Relaxed structures: Ge0.9375Sn0.0625/GaAs on Ge(110)

Each layer is strained to the substrate's lattice, and an alloy is one quasirandom cell.

A superlattice of the two layers (As32Ga32Ge60Sn4), relaxed in r2SCAN:
128
Lattice="7.9903 0 0 0 11.3 0 0 0 32.2169" pbc="T T T"
Ge 1.996 4.263 0.958
Ge 5.996 4.269 1.002
Ge 0.013 5.673 1.006
Ge 3.985 5.664 1.043
Ge 1.994 9.903 1.008
Ge 5.998 9.907 0.963
Ge 0.003 0.023 1.074
Ge 3.994 0.008 1.054
Ge 5.994 8.482 2.935
Ge 0.021 1.529 3.027
Ge 3.977 1.526 2.983
Ge 2.009 2.946 3.002
Ge 5.985 2.909 3.035
Ge 0.022 7.119 2.97
Ge 3.978 7.119 3.018
Ge 2.001 8.57 3.059
Ge 7.988 5.656 4.927
Ge 3.916 0.206 5.025
Ge 2.016 4.293 5.048
Sn 5.978 9.984 5.039
Ge 0.087 0.167 5.06
Ge 5.974 4.288 5.055
Ge 3.997 5.74 5.059
Ge 2.023 10.007 5.06
Ge 0.017 1.515 7.101
Ge 3.982 1.521 7.093
Ge 1.997 2.939 7.109
Ge 5.996 2.918 7.099
Sn 0.014 7.12 7.063
Ge 3.973 7.13 7.101
Ge 2.081 8.651 7.095
Ge 5.901 8.573 7.186
Ge 0.004 0.093 9.113
Ge 3.993 0.114 9.122
Ge 2.012 4.295 9.139
Ge 5.977 4.3 9.138
Ge 3.976 5.724 9.112
Ge 2.014 9.992 9.138
Ge 5.978 9.989 9.148
Ge 0.015 5.652 9.179
Ge 0.016 1.517 11.123
Ge 3.981 1.515 11.118
Ge 2.014 2.92 11.142
Ge 5.977 2.897 11.149
Ge 0.018 7.119 11.112
Ge 3.981 7.122 11.12
Ge 5.994 8.492 11.077
Ge 2.002 8.569 11.149
Ge 7.986 5.685 13.078
Ge 0.087 0.175 13.163
Ge 3.917 0.202 13.151
Ge 2.011 4.316 13.165
Ge 5.977 4.309 13.157
Ge 3.996 5.759 13.164
Ge 2.02 10.01 13.159
Sn 5.982 9.985 13.194
Ge 0.02 1.468 15.229
Ge 3.976 1.474 15.234
Ge 1.996 2.897 15.192
Ge 5.995 2.861 15.157
Ge 3.965 7.071 15.245
Ge 2.074 8.59 15.16
Sn 0.021 7.045 15.27
Ge 5.906 8.503 15.302
Ga 3.992 0.021 17.208
Ga 3.981 5.618 17.205
As 2.014 9.875 17.246
Ga 0.002 11.288 17.18
As 2.017 4.156 17.299
As 5.97 4.163 17.252
Ga 0.009 5.529 17.328
As 5.974 9.878 17.305
As 7.985 1.316 19.244
Ga 5.984 2.722 19.243
As 3.997 6.977 19.243
Ga 1.999 8.386 19.22
As 3.997 1.314 19.281
Ga 2.003 2.705 19.267
As 7.987 6.977 19.288
Ga 5.99 8.392 19.261
As 1.994 4.156 21.239
As 5.994 4.157 21.231
Ga 3.994 5.566 21.242
As 1.994 9.796 21.229
Ga 7.989 11.211 21.245
Ga 0 5.572 21.279
As 5.994 9.799 21.257
Ga 3.995 11.2 21.265
As 0 1.327 23.241
As 3.994 1.326 23.25
Ga 1.998 2.739 23.234
Ga 5.992 2.739 23.23
As 3.994 6.974 23.244
Ga 1.997 8.387 23.233
Ga 5.992 8.384 23.245
As 0 6.977 23.269
As 1.998 4.15 25.229
As 5.992 4.15 25.229
Ga 3.994 5.562 25.243
As 1.998 9.804 25.229
As 5.992 9.805 25.229
Ga 0 11.216 25.243
Ga 3.995 11.216 25.247
Ga 0 5.559 25.252
As 0 1.331 27.242
As 3.994 1.331 27.242
Ga 1.998 2.741 27.222
Ga 5.992 2.74 27.226
As 0 6.978 27.24
As 3.994 6.977 27.24
Ga 1.997 8.39 27.224
Ga 5.992 8.387 27.214
As 1.998 4.145 29.219
As 5.992 4.145 29.226
Ga 0 5.553 29.226
Ga 3.995 5.557 29.237
As 1.998 9.8 29.222
As 5.992 9.801 29.198
Ga 3.996 11.207 29.232
Ga 7.989 11.208 29.235
As 3.999 1.357 31.218
As 7.987 1.358 31.225
As 3.998 7.023 31.215
As 7.988 7.024 31.188
Ga 5.994 8.457 31.233
Ga 1.999 2.78 31.252
Ga 5.993 2.797 31.274
Ga 1.996 8.45 31.265
